Crystal record: LiCaBN2 (I-4m2)

This crystal was derived from NaCaBN2 (I-4m2; itself a constructed crystal) by replacing Na by Li.

VASP relaxed the cell in HSE06, with PBE PAW potentials (Li_sv, B, N, Ca_sv), a 520 eV cutoff, Gaussian smearing of 0.02 eV, 25% exact exchange screened at 0.2 1/Å, and energies, forces and stresses corrected to twice the k-points along each axis by r2SCAN's change. That geometry also served for RPA@r2SCAN (VASP). A copy was also relaxed with r2SCAN (VASP).

Computing times, on virtual CPUs of a shared Intel Xeon server
Method | k-points | One run
HSE06 (VASP) | 5×5×5 | 4.5 min on 12 CPUs
r2SCAN (VASP) | 8×8×8 | 2 min on 1 CPU
sX-LDA (VASP) | 5×5×5 | 5.7 min on 8 CPUs
RPA@r2SCAN (VASP) | n/a | 53 min on 8 CPUs
One run is the wall time to compute the 5-atom cell from scratch, at fixed geometry with those k-points, plus any analysis of its bands, orbitals and charges, which differs between methods. Semilocal runs correct the energies, forces and stresses of HSE06 (VASP) for a coarse k-mesh, and a single run's time leaves them out. The RPA's time for a cell covers about twenty starts of its program, on the primitive cell and several k-meshes, which count as one run.

A machine-learned potential finds that this structure, once disturbed, distorts and gains at least 10 meV per atom. The RPA's numerical error is about 5 meV per atom in a crystal with a clear gap and 15 in one without, or at times three times that, so it doesn't resolve smaller differences.

{"space_group": "I-4m2 (No. 119)", "abc_angstrom": [4.248, 4.248, 8.968], "angles": [90, 90, 90], "sites": [["B", "2d", 0.5, 0, 0.25], ["N", "4f", 0.5, 0, 0.1008], ["Li", "2a", 0, 0, 0], ["Ca", "2b", 0, 0, 0.5]]}

Property | Method and value
Band gap (eV) | HSE06 gives 3.53, r2SCAN gives 2.66
Formation energy (eV/atom) | HSE06 gives −1.031, r2SCAN gives −1.148, RPA@r2SCAN gives −1.024
Volume per atom (Å³) | HSE06 gives 16.19, r2SCAN gives 16.21
Harmonic-mean electron mass (m_e) | r2SCAN gives 0.538

In HSE06 the gap is indirect.

At 0 K, PBEsol in the program Quantum ESPRESSO finds no imaginary vibration at the zone centre, though the machine-learned potential PET-MAD-S 1.6 finds it unstable, with imaginary vibration in a supercell of 40 atoms (down to 74i cm⁻¹).